Relaxed structures: amorphous Sb27Ge18Sn14Te41

A learned potential made each cell by melting and quenching, and DFT then relaxed it at 0 K.

A cell of the glass, with its volume free (Ge18Sb26Sn14Te40), relaxed in r2SCAN+rVV10:
98
Lattice="14.6998 0 0 0 14.6998 0 0 0 14.6998" pbc="T T T"
Sn 11.524 2.284 0.279
Sn 4.675 3.188 0.63
Te 7.419 7.524 0.885
Ge 7.62 0.169 0.999
Ge 2.065 5.398 0.979
Te 3.838 10.828 1.147
Te 8.15 12.291 1.188
Sb 11.878 6.593 1.521
Te 0.75 7.63 1.61
Te 5.093 0.418 1.66
Te 13.283 4.083 1.747
Te 9.603 9.079 1.725
Te 14.328 12.013 1.701
Ge 0.429 1.363 2.046
Ge 1.605 13.779 1.954
Te 9.033 1.594 2.832
Sb 2.551 3.389 2.764
Sn 4.949 7.7 2.753
Ge 5.892 12.607 3.204
Te 12.97 0.843 3.606
Te 10.624 12.138 3.608
Sb 6.747 3.253 3.853
Te 6.592 10.193 4.141
Te 4.266 5.064 4.316
Sb 13.289 12.774 4.283
Te 2.906 13.136 4.251
Te 10.805 5.73 4.456
Sn 9.664 8.527 4.686
Te 13.139 9.122 4.733
Te 0.414 5.442 4.822
Te 2.688 8.918 4.768
Te 7.139 7.1 4.936
Sb 3.165 1.088 5.144
Sb 9.631 14.471 5.093
Ge 7.002 13.785 5.239
Ge 5.779 1.239 5.379
Sn 0.074 2.522 5.872
Sb 8.23 4.707 6.033
Sb 12.946 6.644 6.21
Sn 4.659 10.586 6.201
Sb 0.522 10.104 6.355
Sn 2.615 6.439 6.538
Sb 8.582 10.538 7.22
Te 8.932 1.903 7.42
Te 0.092 14.393 7.44
Te 12.559 3.598 7.489
Ge 6.264 2.1 7.642
Sb 10.687 12.56 7.584
Sb 6.849 12.798 7.792
Sn 12.092 0.72 7.886
Te 2.193 3.245 8.032
Te 5.873 4.647 8.02
Te 5.655 8.476 8.174
Te 0.534 8.142 8.347
Sb 11.548 8.95 8.665
Te 3.147 12.236 8.757
Te 9.703 5.789 8.976
Ge 1.44 0.96 9.257
Sb 12.835 11.441 9.295
Sb 14.677 4.652 9.445
Sb 8.991 14.138 9.379
Ge 7.85 7.537 9.724
Te 5.487 0.889 9.857
Sb 9.133 9.859 9.986
Sn 5.528 11.008 10.098
Ge 4.158 7.256 10.255
Sb 1.297 10.606 10.479
Sn 9.42 3.306 10.574
Sb 12.334 6.975 10.585
Ge 3.073 14.232 10.607
Te 12.253 1.038 10.736
Ge 14.549 2.241 10.672
Sn 4.277 3.588 10.675
Te 1.88 5.668 11.617
Ge 6.327 7.02 11.673
Te 3.577 9.399 11.835
Sb 6.906 4.439 11.929
Sb 12.083 12.374 11.952
Te 9.268 12.733 11.968
Sb 14.096 8.653 12.299
Sb 10.227 8.083 12.383
Te 1.093 12.677 12.481
Te 5.53 13.081 12.465
Te 11.625 4.079 12.611
Ge 0.576 2.535 13.012
Te 3.158 1.808 13.082
Ge 7.555 8.715 13.122
Te 8.205 1.265 13.406
Sb 11.964 10.013 13.655
Ge 0.589 4.878 13.783
Sb 9.978 5.72 14.217
Sn 6.201 10.905 14.157
Te 13.976 0.679 14.331
Ge 13.8 6.823 14.284
Sn 1.355 9.984 14.489
Sn 3.343 13.458 14.462
Sb 7.569 3.737 14.64
Te 4.334 6.209 14.69

A cell of the glass, with its volume free (Ge18Sb28Sn14Te42), relaxed in r2SCAN+rVV10:
102
Lattice="14.9516 0 0 0 14.9516 0 0 0 14.9516" pbc="T T T"
Sb 3.271 5.012 0.082
Sn 11.835 3.303 0.205
Ge 4.957 14.243 0.342
Ge 10.127 9.759 0.475
Te 7.576 0.021 0.698
Sb 8.393 5.693 0.846
Ge 14.415 9.469 1.065
Te 5.401 3.462 1.25
Ge 11.07 5.82 1.264
Te 1.705 1.197 1.358
Sb 4.435 7.957 1.445
Sb 12.065 8.362 1.72
Ge 4.231 1.099 1.914
Te 14.341 13.055 1.909
Sb 2.665 11.953 2.043
Sn 12.319 0.205 2.227
Te 10.272 12.849 2.214
Sb 5.159 10.561 2.488
Te 13.691 2.833 2.611
Ge 1.364 3.551 2.667
Te 8.785 3.201 2.773
Ge 1.138 9.861 2.89
Sb 8.94 10.217 2.925
Te 7.678 7.501 3.09
Sb 2.487 7.637 3.564
Sb 11.369 4.907 3.808
Te 13.994 6.254 3.855
Te 6.457 13.244 4.033
Sb 12.727 11.999 4.151
Sb 11.384 9.395 4.282
Sb 4.476 1.209 4.608
Sb 8.773 14.9 4.732
Te 5.048 5.219 4.768
Sb 0.57 0.016 4.943
Te 3.134 13.725 5.115
Sb 1.928 2.576 5.244
Sb 9.454 6.669 5.247
Te 0.241 10.745 5.163
Sb 7.81 4.188 5.27
Te 3.999 9.251 5.363
Sb 7.363 11.075 5.618
Te 11.736 0.831 5.744
Ge 6.033 7.465 6.046
Sn 14.024 4.219 6.104
Te 9.706 12.581 6.103
Sn 13.73 7.995 6.251
Sb 10.078 2.866 6.982
Ge 8.047 1.099 7.131
Te 1.095 6.085 7.242
Sn 3.875 4.308 7.403
Te 11.899 5.961 7.451
Te 0.145 13.726 7.462
Te 9.968 9.51 7.765
Te 5.906 12.196 8.048
Sb 5.656 1.758 8.145
Ge 2.893 8.405 8.178
Sn 2.872 14.647 8.36
Sn 12.66 14.911 8.548
Te 5.083 6.846 8.63
Te 8.409 4.994 8.939
Te 14.085 2.552 9.036
Te 14.034 9.729 8.953
Sb 11.886 11.496 9
Te 9.316 14.552 8.978
Ge 4.203 10.448 9.287
Sb 10.823 3.552 9.698
Sn 8.147 11.969 9.882
Sn 0.284 5.333 10.023
Ge 1.285 1.357 10.063
Sb 9.541 8.362 10.319
Sb 6.804 3.112 10.362
Te 2.794 12.465 10.376
Sb 12.236 7.256 10.613
Te 2.622 3.587 10.675
Te 1.81 7.959 10.777
Sb 9.177 1.558 11.122
Te 13.426 13.272 11.142
Te 5.665 9.623 11.447
Sn 0.261 10.908 11.377
Sb 10.649 10.766 11.556
Te 7.074 13.704 11.959
Ge 12.973 1.686 12.147
Te 0.423 0.475 12.549
Ge 3.78 8.027 12.472
Te 12.811 9.246 12.685
Te 4.955 5.707 12.849
Te 4.233 0.772 13.027
Sn 4.749 12.082 13.016
Te 13.767 4.112 13.194
Sn 11.248 6.214 13.23
Te 9.369 4.05 13.268
Sn 2.073 2.637 13.646
Sn 6.736 2.197 13.757
Te 8.872 7.977 13.879
Sb 1.923 11.414 14.225
Ge 8.312 12.82 14.199
Te 11.646 0.517 14.328
Ge 2.707 8.866 14.549
Ge 13.982 11.538 14.613
Ge 10.838 12.09 14.609
Te 0.52 7.413 14.706
Te 6.643 10.759 14.939

A cell of the glass, with its volume free (Ge18Sb26Sn14Te40), relaxed in r2SCAN+rVV10:
98
Lattice="14.7615 0 0 0 14.7615 0 0 0 14.7615" pbc="T T T"
Sb 6.181 1.825 0.073
Sb 12.674 10.618 0.089
Sb 13.242 0.13 0.244
Te 11.352 2.769 0.306
Sb 0.692 5.86 0.456
Sb 0.292 2.37 0.619
Sb 1.899 8.503 0.734
Te 9.887 13.929 0.868
Te 4.139 11.326 1.225
Sb 12.97 6.998 1.546
Sn 7.544 12.307 1.509
Ge 2.432 1.268 1.841
Ge 14.317 9.349 1.836
Sn 8.866 1.735 1.876
Sb 5.581 4.11 1.87
Ge 1.666 11.895 2.266
Sb 6.784 8.709 2.608
Sn 11.592 4.344 2.771
Ge 1.327 4.755 2.89
Te 6.31 14.646 2.929
Te 13.318 14.058 2.955
Ge 3.346 3.235 3.054
Te 8.886 6.85 3.125
Te 10.892 10.535 3.1
Ge 2.73 8.11 3.233
Ge 10.748 13.298 3.357
Te 14.15 3.065 3.496
Te 2.306 14.165 3.722
Te 4.934 6.9 3.814
Ge 5.004 12.381 4.042
Sn 13.609 10.844 4.092
Te 2.672 10.457 4.444
Te 10.41 2.037 4.525
Te 0.949 6.717 4.586
Te 6.948 10.392 4.856
Sb 11.878 6.273 5.239
Sb 8.23 3.583 5.539
Sb 3.449 2.118 5.557
Sb 6.161 0.929 5.771
Sb 9.053 6.439 5.925
Sn 10.021 9.833 5.923
Te 12.838 8.766 6.21
Sb 9.153 13.841 6.181
Te 4.974 13.261 6.797
Te 0.857 13.507 6.839
Sn 0.925 10.508 6.912
Sb 0.977 4.317 7.002
Te 4.103 4.496 7.022
Sb 11.416 12.265 7.015
Te 12.621 4.501 7.314
Sb 7.439 12.082 7.765
Ge 2.696 0.523 7.992
Ge 8.532 2.718 8.051
Sb 1.597 6.874 8.322
Te 6.017 7.309 8.342
Te 3.584 10.332 8.323
Ge 9.652 0.541 8.385
Te 12.201 0.989 8.567
Te 6.278 1.515 8.772
Sn 8.432 8.866 8.85
Te 0.772 2.255 8.933
Te 14.53 12.458 9.323
Ge 12.376 6.039 9.531
Te 14.05 8.174 9.495
Ge 10.684 12.237 9.664
Sn 4.197 3.326 9.764
Ge 8.744 4.343 9.898
Ge 2.21 11.668 10.085
Sb 8.341 13.547 10.092
Sb 9.891 6.677 10.439
Te 3.359 14.014 10.513
Sb 6.304 5.206 10.585
Sn 4.387 8.457 10.725
Te 11.182 9.896 10.802
Te 2.482 5.999 10.878
Te 7.023 10.186 11.091
Sn 12.395 1.562 11.369
Sn 0.713 0.232 11.518
Te 13.48 4.681 11.47
Te 9.542 2.566 11.74
Te 11.759 13.483 11.817
Sn 0.114 7.234 12.204
Te 2.021 10.075 12.173
Sb 13.934 11.325 12.339
Sn 7.646 7.381 12.595
Sn 9.191 11.246 12.732
Te 2.311 2.196 13.013
Ge 6.179 3.797 12.978
Ge 10.557 4.665 13.162
Sb 4.076 12.905 13.605
Te 6.867 13.331 13.614
Sb 11.863 8.075 13.812
Te 5.067 7.816 13.921
Te 0.69 13.229 13.944
Sb 4.186 5.142 14.294
Te 8.082 5.078 14.398
Ge 3.796 0.675 14.633
Te 9.212 8.855 14.647

A cell of the glass, with its volume free (Ge18Sb28Sn14Te42), relaxed in r2SCAN+rVV10:
102
Lattice="14.9217 0 0 0 14.9217 0 0 0 14.9217" pbc="T T T"
Sn 4.811 6.575 0.001
Te 2.929 9.999 0.094
Te 8.94 11.986 0.282
Sb 5.915 13.185 0.303
Sb 0.187 1.209 0.442
Sb 3.259 14.471 0.434
Te 10.056 8.707 0.479
Sb 8.734 0.909 0.705
Ge 11.274 1.638 1.346
Sb 7.555 3.553 1.446
Sb 7.533 9.649 1.398
Te 3.247 4.408 1.552
Te 13.013 6.932 1.559
Te 12.397 14.166 1.597
Sb 9.749 6.266 1.811
Te 6.834 6.664 2.328
Te 5.227 11.55 2.546
Ge 5.186 3.091 2.777
Sb 4.054 0.653 3.013
Te 1.627 12.446 3.013
Sb 14.111 4.823 3.072
Sn 10.204 12.627 3.066
Sb 0.701 9.77 3.23
Te 0.327 1.638 3.288
Sb 12.867 10.512 3.263
Sb 11.426 3.396 3.441
Te 8.586 0.152 3.466
Ge 8.899 10.032 3.74
Ge 12.298 7.992 3.916
Te 4.1 8.52 4.04
Ge 9.865 7.701 4.071
Sn 2.407 6.052 4.21
Sb 5.752 13.688 4.397
Sn 14.4 14.012 4.428
Sb 8.731 3.77 4.716
Te 4.789 4.557 5.056
Ge 3.266 12.639 5.148
Ge 13.667 6.382 5.253
Sb 2.812 1.912 5.517
Sn 6.414 7.348 5.533
Te 7.111 10.325 5.663
Ge 12.508 11.235 5.811
Ge 0.98 9.419 5.884
Te 11.115 13.416 5.928
Sb 12.333 2.307 5.953
Sb 9.305 6.164 6.194
Sb 3.488 10.146 6.347
Te 5.513 1.341 6.523
Ge 0.858 6.982 6.478
Te 1.724 14.375 6.593
Sb 9.543 1.77 6.703
Te 12.149 5.015 6.939
Te 11.157 9.282 6.889
Te 14.71 11.351 7.232
Te 1.052 3.36 7.458
Sn 9.065 11.345 7.694
Te 4.629 6.703 7.944
Sn 6.603 4.443 8.246
Te 7.319 13.82 8.78
Te 9.69 3.397 9.034
Sn 4.725 0.278 9.06
Te 13.009 0.957 9.05
Te 0.472 7.304 9.107
Ge 0.805 1.405 9.339
Te 7.604 9.345 9.353
Sn 12.855 9.451 9.38
Sn 2.508 4.959 9.664
Te 11.049 6.959 9.665
Te 3.02 10.478 9.961
Ge 13.386 5.513 10.132
Sb 13.818 13.34 10.092
Te 5.053 2.947 10.261
Te 11.351 12.055 10.404
Sn 4.961 8.189 10.692
Ge 8.247 1.519 10.836
Te 7.21 5.937 10.845
Ge 6.759 12.657 11.048
Sn 11.905 2.977 11.258
Te 0.507 3.351 11.283
Ge 4.363 12.174 11.507
Sb 0.6 10.366 11.599
Sb 2.486 14.064 11.596
Sb 8.361 10.545 11.791
Ge 7.94 3.771 12.192
Sn 9.576 7.314 12.174
Te 2.996 6.618 12.33
Sb 12.306 8.726 12.332
Te 10.332 0.904 12.49
Te 13.859 6.435 12.678
Te 14.062 14.403 12.728
Te 6.747 14.694 12.677
Sb 3.848 1.232 13.116
Sb 6.374 9.066 13.287
Te 10.13 4.732 13.358
Ge 1.21 8.373 13.479
Sn 11.575 12.863 13.565
Ge 4.865 11.17 13.706
Sb 1.107 12.364 13.66
Sb 1.791 3.261 13.917
Te 5.991 3.868 14.019
Te 13.376 10.458 14.287
Te 12.995 3.01 14.768

A cell of the glass, with its volume free (Ge18Sb26Sn14Te40), relaxed in r2SCAN+rVV10:
98
Lattice="14.7015 0 0 0 14.7015 0 0 0 14.7015" pbc="T T T"
Te 11.497 10.167 0.437
Sb 14.393 10.338 0.449
Te 8.095 9.296 1.103
Sb 8.711 13.275 1.258
Sb 10.646 2.483 1.36
Ge 3.442 2.963 1.4
Sb 12.765 4.554 1.437
Te 6.998 5.125 1.59
Te 5.512 12.22 1.703
Sb 12.731 13.239 1.916
Sb 1.847 13.39 1.867
Te 4.521 8.222 2.005
Sb 10.651 6.492 2.158
Te 0.77 6.886 2.238
Sb 1.114 3.51 2.66
Sb 10.557 11.585 2.792
Ge 9.284 4.28 2.872
Ge 0.755 0.856 3.043
Sb 0.045 11.472 3.125
Te 8.659 0.413 3.448
Te 5.151 3.083 3.531
Sb 6.129 10.03 3.485
Sn 2.271 9.116 3.597
Te 12.849 0.72 3.676
Sn 5.604 0.128 3.848
Te 12.803 4.531 4.319
Te 12.523 8.992 4.274
Ge 14.076 6.841 4.429
Sb 9.678 7.845 4.894
Te 6.799 7.042 5.051
Te 2.247 0.486 5.206
Sb 9.394 3.189 5.353
Sn 2.55 3.497 5.352
Te 4.033 11.322 5.376
Te 3.152 6.984 5.504
Te 8.303 11.832 5.546
Ge 6.701 2.938 5.847
Te 12.664 12.552 6.124
Sn 1.113 12.524 6.166
Sn 10.029 14.008 6.358
Ge 0.742 7.061 6.53
Te 6.387 0.382 6.699
Sb 10.156 5.647 6.741
Ge 12.439 9.969 6.819
Ge 9.048 9.759 6.905
Te 12.601 1.872 7.141
Sb 3.881 9.316 7.408
Te 0.462 9.558 7.424
Sb 6.765 8.357 7.514
Sb 0.435 3.019 7.657
Te 5.541 4.186 7.934
Sn 4.104 1.576 8.226
Sb 12.408 6.874 8.305
Ge 0.029 5.58 8.417
Te 1.365 13.745 8.822
Te 9.185 2.097 8.882
Sb 8.621 6.518 9.041
Ge 12.853 13.913 9.081
Ge 9.928 10.524 9.17
Te 9.953 13.188 9.287
Ge 11.647 2.973 9.372
Te 3.683 6.823 9.654
Te 4.735 11.062 9.771
Sn 7.462 4.037 10.044
Sn 12.394 9.422 10.024
Ge 1.363 11.426 10.248
Sb 1.993 2.938 10.472
Sb 11.069 5.591 10.524
Sn 7.511 10.509 10.515
Te 5.372 0.459 10.618
Ge 1.256 6.262 10.569
Te 13.413 11.939 11.116
Te 12.6 1.153 11.168
Ge 4.237 8.83 11.267
Ge 0.592 0.763 11.501
Te 0.341 8.524 11.635
Te 6.762 8.12 11.823
Ge 4.089 2.243 12.036
Sn 8.217 0.396 12.117
Te 10.903 8.113 12.224
Sb 5.517 4.568 12.395
Te 13.109 4.698 12.405
Sn 10.517 11.816 12.653
Te 2.534 12.179 12.68
Sb 1.314 4.583 12.761
Te 7.461 12.221 12.796
Sn 2.6 9.327 13.496
Te 9.699 3.633 13.555
Sn 13.348 7.279 13.754
Te 10.681 14.363 14.03
Te 0.605 1.798 14.05
Ge 7.177 3.467 14.196
Sb 0.189 13.042 14.185
Sb 3.394 0.949 14.299
Sn 5.642 10.073 14.43
Te 3.716 5.175 14.649
Sb 8.794 6.741 14.639
Te 6.589 0.994 14.658

A cell of the glass, with its volume free (Ge18Sb28Sn14Te42), relaxed in r2SCAN+rVV10:
102
Lattice="14.9983 0 0 0 14.9983 0 0 0 14.9983" pbc="T T T"
Sn 1.172 2.46 0.098
Ge 5.264 3.889 0.102
Sn 8.164 4.429 0.094
Te 1.187 13.522 0.06
Ge 8.56 1.647 0.239
Sb 6.642 14.718 0.221
Sb 4.298 1.351 0.285
Sb 12.775 12.946 0.343
Sb 12.812 0.801 0.513
Te 11.725 9.503 0.53
Te 14.01 4.339 0.645
Sb 1.028 6.268 0.757
Te 6.921 10.564 0.765
Sn 4.888 8.501 1.155
Sb 10.388 1.218 2.141
Sb 13.537 7.897 2.061
Te 0.209 10.151 2.416
Sb 9.789 13.43 2.415
Te 4.976 4.859 2.738
Ge 6.303 11.743 3.023
Ge 2.572 13.951 2.993
Sb 7.087 14.285 3.008
Te 7.74 7.501 3.196
Te 3.705 11.402 3.222
Te 0.065 1.487 3.354
Sb 6.99 3.02 3.367
Sn 13.069 12.132 3.374
Te 10.947 5.083 3.451
Sb 10.941 9.94 3.525
Sb 2.919 3.084 3.867
Ge 13.941 3.928 3.923
Ge 8.459 5.165 4.149
Te 1.212 5.62 4.151
Te 4.297 0.319 4.636
Sb 12.534 7.873 4.807
Te 0.957 13.049 4.975
Te 4.019 8.199 5.177
Ge 6.961 10.879 5.242
Te 11.645 0.09 5.555
Sb 6.777 8.259 5.743
Te 9.451 11.51 5.84
Sb 14.876 0.538 6.001
Ge 6.392 2.97 6.005
Te 0.102 9.025 6.037
Sn 3.067 10.852 6.276
Sn 11.156 4.823 6.489
Ge 2.566 0.968 6.582
Te 7.836 0.812 6.746
Ge 10.268 2.099 6.667
Sb 3.772 3.471 6.663
Te 13.754 3.478 6.705
Te 7.893 5.045 6.786
Te 12.864 11.59 6.831
Sb 0.632 6.415 6.908
Sb 5.55 12.364 6.965
Sb 3.427 6.719 7.713
Ge 11.881 13.749 7.857
Sb 9.655 8.133 8.272
Sb 6.415 10.162 8.582
Sb 9.249 10.937 8.653
Te 3.015 14.536 8.719
Ge 0.862 12.911 8.806
Sn 14.34 10.239 8.921
Te 12.309 7.85 9.152
Te 2.861 9.121 9.172
Te 10.895 1.897 9.293
Te 13.992 14.834 9.314
Sn 0.687 2.861 9.37
Ge 11.467 4.645 9.515
Sn 7.864 1.86 9.718
Sb 6.276 6.489 9.786
Te 2.476 5.122 10.281
Te 4.854 2.105 10.502
Sn 0.141 6.742 10.535
Sn 11.332 13.741 10.609
Ge 8.62 7.417 10.68
Te 13.651 4.218 11.018
Te 5.942 10.567 11.319
Ge 9.973 5.451 11.421
Sb 4.523 8.106 11.424
Te 1.631 12.365 11.391
Te 8.119 14.408 11.386
Te 12.965 11.411 11.538
Sn 5.476 4.581 11.898
Sb 4.236 13.372 11.93
Sn 12.082 8.643 12.116
Te 1.18 1.494 12.248
Te 8.227 3.618 12.245
Sb 9.274 9.497 12.246
Ge 3.749 0.935 12.625
Ge 14.853 14.013 12.672
Te 11.921 1.165 12.809
Ge 9.546 0.282 13.429
Te 14.94 7.605 13.385
Te 10.879 5.911 13.89
Te 6.322 7.1 13.959
Te 2.894 4.798 14.123
Te 3.058 9.873 14.099
Sn 0.178 10.586 14.414
Te 9.976 12.782 14.611
Sb 9.078 8.077 14.733
Sb 3.898 12.514 14.714
